Relaxed structures from a DFT study of chain-C6 adsorbed on Al-terminated θ-CuAl2(001)

They can include metastable forms and reference structures, such as a clean host or a free molecule. Learned potentials proposed many of the starting structures, and made any amorphous part.

A slab (Al64C6Cu24), relaxed in rev-vdW-DF2 with the first 48 atoms held:
94
Lattice="12.0884 0 0 0 12.0884 0 0 0 22.5" pbc="T T F"
Al 3.979 0.957 6
Al 10.023 0.957 6
Al 0.957 2.065 6
Al 7.001 2.065 6
Al 5.088 3.979 6
Al 11.132 3.979 6
Al 2.065 5.088 6
Al 8.11 5.088 6
Al 3.979 7.001 6
Al 10.023 7.001 6
Al 0.957 8.11 6
Al 7.001 8.11 6
Al 5.088 10.023 6
Al 11.132 10.023 6
Al 2.065 11.132 6
Al 8.11 11.132 6
Cu 0 0 7.218
Cu 6.044 0 7.218
Cu 3.022 3.022 7.218
Cu 9.066 3.022 7.218
Cu 0 6.044 7.218
Cu 6.044 6.044 7.218
Cu 3.022 9.066 7.218
Cu 9.066 9.066 7.218
Al 2.065 0.957 8.435
Al 8.11 0.957 8.435
Al 5.088 2.065 8.435
Al 11.132 2.065 8.435
Al 0.957 3.979 8.435
Al 7.001 3.979 8.435
Al 3.979 5.088 8.435
Al 10.023 5.088 8.435
Al 2.065 7.001 8.435
Al 8.11 7.001 8.435
Al 5.088 8.11 8.435
Al 11.132 8.11 8.435
Al 0.957 10.023 8.435
Al 7.001 10.023 8.435
Al 3.979 11.132 8.435
Al 10.023 11.132 8.435
Cu 0 0 9.653
Cu 6.044 0 9.653
Cu 3.022 3.022 9.653
Cu 9.066 3.022 9.653
Cu 0 6.044 9.653
Cu 6.044 6.044 9.653
Cu 3.022 9.066 9.653
Cu 9.066 9.066 9.653
Al 10.022 0.943 10.801
Al 3.972 0.968 10.837
Al 0.913 2.104 10.832
Al 6.964 2.071 10.8
Al 5.088 3.973 10.771
Al 2.108 5.128 10.834
Al 8.154 5.093 10.771
Al 10.046 6.986 10.806
Al 0.94 8.117 10.789
Al 7.006 8.107 10.821
Al 5.098 10.002 10.781
Al 11.133 10.016 10.817
Al 2.077 11.16 10.81
Al 11.098 3.987 10.866
Al 4.026 7.029 10.881
Al 8.104 11.104 10.877
Cu 12.083 0.027 12.145
Cu 9.017 2.977 12.055
Cu 6.143 6.075 12.1
Cu 3.029 9.076 12.081
Cu 6.035 12.045 12.147
Cu 2.969 3.068 12.187
Cu 0.022 6.023 12.15
Cu 9.014 9.008 12.186
Al 2.139 0.882 13.092
Al 8.093 0.907 13.094
Al 5.132 2.116 13.108
Al 7.014 3.98 13.11
Al 4.158 5.025 13.127
Al 8.416 6.703 13.077
Al 2.037 7.076 13.125
Al 11.169 8.137 13.121
Al 6.711 9.732 13.085
Al 0.947 9.999 13.096
Al 3.967 11.104 13.135
Al 9.984 11.108 13.114
Al 0.853 3.899 13.158
Al 10.767 1.751 13.383
Al 10.209 4.691 13.456
Al 4.819 7.855 13.495
C 11.383 3.288 14.418
C 3.588 6.548 14.388
C 0.276 3.626 15.319
C 3.07 5.832 15.425
C 1.272 4.212 15.829
C 2.329 4.997 16.011

A slab (Al64C6Cu24), relaxed in rev-vdW-DF2 with the first 48 atoms held:
94
Lattice="12.0884 0 0 0 12.0884 0 0 0 22.5" pbc="T T F"
Al 3.979 0.957 6
Al 10.023 0.957 6
Al 0.957 2.065 6
Al 7.001 2.065 6
Al 5.088 3.979 6
Al 11.132 3.979 6
Al 2.065 5.088 6
Al 8.11 5.088 6
Al 3.979 7.001 6
Al 10.023 7.001 6
Al 0.957 8.11 6
Al 7.001 8.11 6
Al 5.088 10.023 6
Al 11.132 10.023 6
Al 2.065 11.132 6
Al 8.11 11.132 6
Cu 0 0 7.218
Cu 6.044 0 7.218
Cu 3.022 3.022 7.218
Cu 9.066 3.022 7.218
Cu 0 6.044 7.218
Cu 6.044 6.044 7.218
Cu 3.022 9.066 7.218
Cu 9.066 9.066 7.218
Al 2.065 0.957 8.435
Al 8.11 0.957 8.435
Al 5.088 2.065 8.435
Al 11.132 2.065 8.435
Al 0.957 3.979 8.435
Al 7.001 3.979 8.435
Al 3.979 5.088 8.435
Al 10.023 5.088 8.435
Al 2.065 7.001 8.435
Al 8.11 7.001 8.435
Al 5.088 8.11 8.435
Al 11.132 8.11 8.435
Al 0.957 10.023 8.435
Al 7.001 10.023 8.435
Al 3.979 11.132 8.435
Al 10.023 11.132 8.435
Cu 0 0 9.653
Cu 6.044 0 9.653
Cu 3.022 3.022 9.653
Cu 9.066 3.022 9.653
Cu 0 6.044 9.653
Cu 6.044 6.044 9.653
Cu 3.022 9.066 9.653
Cu 9.066 9.066 9.653
Al 2.083 11.175 10.748
Al 9.995 0.945 10.784
Al 3.965 0.977 10.785
Al 0.958 2.073 10.822
Al 6.982 2.073 10.809
Al 11.167 3.965 10.825
Al 2.026 5.077 10.817
Al 8.119 5.114 10.831
Al 3.938 6.993 10.778
Al 10.046 7.015 10.83
Al 6.994 8.123 10.815
Al 5.089 10.02 10.848
Al 11.184 9.967 10.819
Al 8.104 11.133 10.828
Al 5.089 3.982 10.852
Al 0.974 8.054 10.9
Cu 12.073 0.001 12.054
Cu 9.065 3.043 12.133
Cu 3.034 3.107 12.126
Cu 5.995 6.034 12.148
Cu 3.031 9.092 12.119
Cu 5.996 12.072 12.137
Cu 0.006 5.996 12.16
Cu 9.116 9.082 12.152
Al 11.15 2.135 13.032
Al 3.744 11.368 13.04
Al 8.08 0.96 13.124
Al 5.044 2.044 13.145
Al 6.916 3.9 13.092
Al 9.946 5.151 13.102
Al 3.728 5.419 13.076
Al 8.085 7.013 13.126
Al 5.096 8.142 13.115
Al 6.974 9.977 13.11
Al 0.982 10.092 13.053
Al 9.966 11.241 13.064
Al 1.86 1.199 13.315
Al 10.982 7.936 13.327
Al 1.195 4.224 13.456
Al 1.724 7.333 13.551
C 0.48 2.662 14.388
C 0.405 8.622 14.44
C 0.644 1.516 15.119
C 0.517 9.812 15.131
C 0.642 11.045 15.434
C 0.715 0.285 15.458

A slab (Al64C6Cu24), relaxed in rev-vdW-DF2 with the first 48 atoms held:
94
Lattice="12.0884 0 0 0 12.0884 0 0 0 22.5" pbc="T T F"
Al 3.979 0.957 6
Al 10.023 0.957 6
Al 0.957 2.065 6
Al 7.001 2.065 6
Al 5.088 3.979 6
Al 11.132 3.979 6
Al 2.065 5.088 6
Al 8.11 5.088 6
Al 3.979 7.001 6
Al 10.023 7.001 6
Al 0.957 8.11 6
Al 7.001 8.11 6
Al 5.088 10.023 6
Al 11.132 10.023 6
Al 2.065 11.132 6
Al 8.11 11.132 6
Cu 0 0 7.218
Cu 6.044 0 7.218
Cu 3.022 3.022 7.218
Cu 9.066 3.022 7.218
Cu 0 6.044 7.218
Cu 6.044 6.044 7.218
Cu 3.022 9.066 7.218
Cu 9.066 9.066 7.218
Al 2.065 0.957 8.435
Al 8.11 0.957 8.435
Al 5.088 2.065 8.435
Al 11.132 2.065 8.435
Al 0.957 3.979 8.435
Al 7.001 3.979 8.435
Al 3.979 5.088 8.435
Al 10.023 5.088 8.435
Al 2.065 7.001 8.435
Al 8.11 7.001 8.435
Al 5.088 8.11 8.435
Al 11.132 8.11 8.435
Al 0.957 10.023 8.435
Al 7.001 10.023 8.435
Al 3.979 11.132 8.435
Al 10.023 11.132 8.435
Cu 0 0 9.653
Cu 6.044 0 9.653
Cu 3.022 3.022 9.653
Cu 9.066 3.022 9.653
Cu 0 6.044 9.653
Cu 6.044 6.044 9.653
Cu 3.022 9.066 9.653
Cu 9.066 9.066 9.653
Al 6.984 2.108 10.749
Al 9.97 0.9 10.818
Al 3.977 0.954 10.848
Al 0.962 2.067 10.828
Al 5.1 3.999 10.785
Al 11.16 3.967 10.784
Al 2.084 5.095 10.809
Al 8.108 5.094 10.823
Al 9.987 6.987 10.825
Al 0.948 8.136 10.83
Al 7.039 8.1 10.816
Al 5.128 10.016 10.778
Al 11.109 10.037 10.83
Al 2.073 11.145 10.815
Al 3.977 7.005 10.852
Al 8.092 11.075 10.901
Cu 6.035 0.025 12.118
Cu 3.069 3.006 12.137
Cu 9.082 3.021 12.054
Cu 0.002 6.066 12.134
Cu 6.031 6.128 12.126
Cu 3.071 9.057 12.147
Cu 12.038 0.016 12.152
Cu 9.059 9.016 12.161
Al 5.32 2.3 13.04
Al 10.009 5.153 13.034
Al 2.093 0.911 13.11
Al 8.082 1.027 13.056
Al 11.189 2.175 13.064
Al 0.986 3.982 13.124
Al 4.021 5.066 13.145
Al 2.151 6.924 13.092
Al 11.211 8.175 13.101
Al 5.338 8.44 13.076
Al 0.981 10.036 13.127
Al 3.971 11.164 13.116
Al 7.204 4.219 13.313
Al 10.171 10.958 13.326
Al 7.871 7.241 13.453
Al 7.34 10.353 13.55
C 8.591 5.684 14.389
C 8.659 11.642 14.44
C 8.545 0.742 15.13
C 8.421 4.538 15.116
C 8.417 1.978 15.425
C 8.345 3.306 15.456

A slab (Al64C6Cu24), relaxed in rev-vdW-DF2 with the first 48 atoms held:
94
Lattice="12.0884 0 0 0 12.0884 0 0 0 22.5" pbc="T T F"
Al 3.979 0.957 6
Al 10.023 0.957 6
Al 0.957 2.065 6
Al 7.001 2.065 6
Al 5.088 3.979 6
Al 11.132 3.979 6
Al 2.065 5.088 6
Al 8.11 5.088 6
Al 3.979 7.001 6
Al 10.023 7.001 6
Al 0.957 8.11 6
Al 7.001 8.11 6
Al 5.088 10.023 6
Al 11.132 10.023 6
Al 2.065 11.132 6
Al 8.11 11.132 6
Cu 0 0 7.218
Cu 6.044 0 7.218
Cu 3.022 3.022 7.218
Cu 9.066 3.022 7.218
Cu 0 6.044 7.218
Cu 6.044 6.044 7.218
Cu 3.022 9.066 7.218
Cu 9.066 9.066 7.218
Al 2.065 0.957 8.435
Al 8.11 0.957 8.435
Al 5.088 2.065 8.435
Al 11.132 2.065 8.435
Al 0.957 3.979 8.435
Al 7.001 3.979 8.435
Al 3.979 5.088 8.435
Al 10.023 5.088 8.435
Al 2.065 7.001 8.435
Al 8.11 7.001 8.435
Al 5.088 8.11 8.435
Al 11.132 8.11 8.435
Al 0.957 10.023 8.435
Al 7.001 10.023 8.435
Al 3.979 11.132 8.435
Al 10.023 11.132 8.435
Cu 0 0 9.653
Cu 6.044 0 9.653
Cu 3.022 3.022 9.653
Cu 9.066 3.022 9.653
Cu 0 6.044 9.653
Cu 6.044 6.044 9.653
Cu 3.022 9.066 9.653
Cu 9.066 9.066 9.653
Al 3.943 0.947 10.838
Al 10.047 0.963 10.82
Al 0.96 2.089 10.795
Al 6.981 2.097 10.797
Al 5.114 4.012 10.83
Al 11.092 3.973 10.844
Al 2.068 5.099 10.844
Al 3.979 6.976 10.791
Al 9.96 7.03 10.843
Al 7.007 8.093 10.81
Al 5.078 9.992 10.819
Al 11.139 10.028 10.804
Al 2.06 11.11 10.832
Al 8.125 11.19 10.771
Al 8.13 5.068 10.949
Al 0.937 8.097 10.888
Cu 11.963 6.03 12.049
Cu 5.971 0.026 12.103
Cu 9.087 2.975 12.099
Cu 3.069 3.061 12.121
Cu 9.004 9.179 12.066
Cu 0.039 12.082 12.101
Cu 6.151 6.042 12.194
Cu 2.974 8.986 12.175
Al 8.096 0.887 13.093
Al 11.312 2.018 13.109
Al 5.204 2.2 13.058
Al 3.975 5.217 13.079
Al 5.04 8.087 13.132
Al 0.922 9.988 13.136
Al 6.877 10.109 13.063
Al 3.866 11.159 13.099
Al 10.04 11.198 13.136
Al 2.077 0.995 13.151
Al 1.148 3.917 13.332
Al 10.982 8.394 13.276
Al 7.112 3.925 13.414
Al 1.949 6.945 13.391
Al 7.723 7.611 13.472
C 0.477 5.689 13.982
Al 10.032 4.039 14.137
C 11.182 5.712 14.274
C 10.337 6.88 14.384
C 8.981 6.791 14.777
C 8.204 4.308 15.082
C 8.527 5.541 15.115

A slab (Al64C6Cu24), relaxed in rev-vdW-DF2 with the first 48 atoms held:
94
Lattice="12.0884 0 0 0 12.0884 0 0 0 22.5" pbc="T T F"
Al 3.979 0.957 6
Al 10.023 0.957 6
Al 0.957 2.065 6
Al 7.001 2.065 6
Al 5.088 3.979 6
Al 11.132 3.979 6
Al 2.065 5.088 6
Al 8.11 5.088 6
Al 3.979 7.001 6
Al 10.023 7.001 6
Al 0.957 8.11 6
Al 7.001 8.11 6
Al 5.088 10.023 6
Al 11.132 10.023 6
Al 2.065 11.132 6
Al 8.11 11.132 6
Cu 0 0 7.218
Cu 6.044 0 7.218
Cu 3.022 3.022 7.218
Cu 9.066 3.022 7.218
Cu 0 6.044 7.218
Cu 6.044 6.044 7.218
Cu 3.022 9.066 7.218
Cu 9.066 9.066 7.218
Al 2.065 0.957 8.435
Al 8.11 0.957 8.435
Al 5.088 2.065 8.435
Al 11.132 2.065 8.435
Al 0.957 3.979 8.435
Al 7.001 3.979 8.435
Al 3.979 5.088 8.435
Al 10.023 5.088 8.435
Al 2.065 7.001 8.435
Al 8.11 7.001 8.435
Al 5.088 8.11 8.435
Al 11.132 8.11 8.435
Al 0.957 10.023 8.435
Al 7.001 10.023 8.435
Al 3.979 11.132 8.435
Al 10.023 11.132 8.435
Cu 0 0 9.653
Cu 6.044 0 9.653
Cu 3.022 3.022 9.653
Cu 9.066 3.022 9.653
Cu 0 6.044 9.653
Cu 6.044 6.044 9.653
Cu 3.022 9.066 9.653
Cu 9.066 9.066 9.653
Al 8.152 11.185 10.724
Al 3.952 0.906 10.769
Al 10.029 0.995 10.802
Al 0.955 2.052 10.849
Al 7.017 2.074 10.812
Al 5.116 3.947 10.805
Al 11.146 3.978 10.85
Al 2.064 5.096 10.823
Al 8.083 5.096 10.798
Al 3.982 7 10.794
Al 9.992 7.013 10.785
Al 0.949 8.135 10.813
Al 5.116 9.985 10.848
Al 2.066 11.12 10.827
Al 7.001 8.055 10.875
Al 11.127 10.04 10.87
Cu 6.077 12.078 12.022
Cu 3.018 3 12.139
Cu 9.078 3.144 12.118
Cu 6.041 5.955 12.144
Cu 12.03 6.043 12.15
Cu 9.07 9.1 12.138
Cu 3.093 9.111 12.181
Cu 12.055 12.086 12.169
Al 5.101 2.071 12.997
Al 6.997 10.029 13.003
Al 2.201 0.791 13.08
Al 11.1 2.086 13.15
Al 0.889 3.923 13.111
Al 3.881 5.101 13.086
Al 9.728 5.454 13.08
Al 2.033 7.01 13.112
Al 11.158 8.161 13.118
Al 0.947 9.993 13.131
Al 9.733 11.414 13.066
Al 7.898 1.283 13.326
Al 4.821 7.775 13.317
Al 7.176 4.141 13.449
Al 4.174 11.147 13.373
Al 7.688 7.347 13.542
C 6.523 2.57 14.388
C 6.295 8.596 14.41
C 6.058 9.786 15.006
C 6.179 1.445 15.092
C 5.679 11.034 15.143
C 5.907 0.247 15.431
